Relaxed crystal structures

MnSnO2 (Cc), relaxed in r2SCAN+U:
{"group": "Cc", "cell": {"a": 6.455, "b": 7.953, "c": 5.91, "beta": 123.6}, "sites": [["Mn", "4a", 0, 0.109, 0], ["Sn", "4a", 0.4833, 0.133, 0.99], ["O", "4a", 0.3308, 0.2321, 0.1836], ["O", "4a", 0.8935, 0.1269, 0.2787]]}
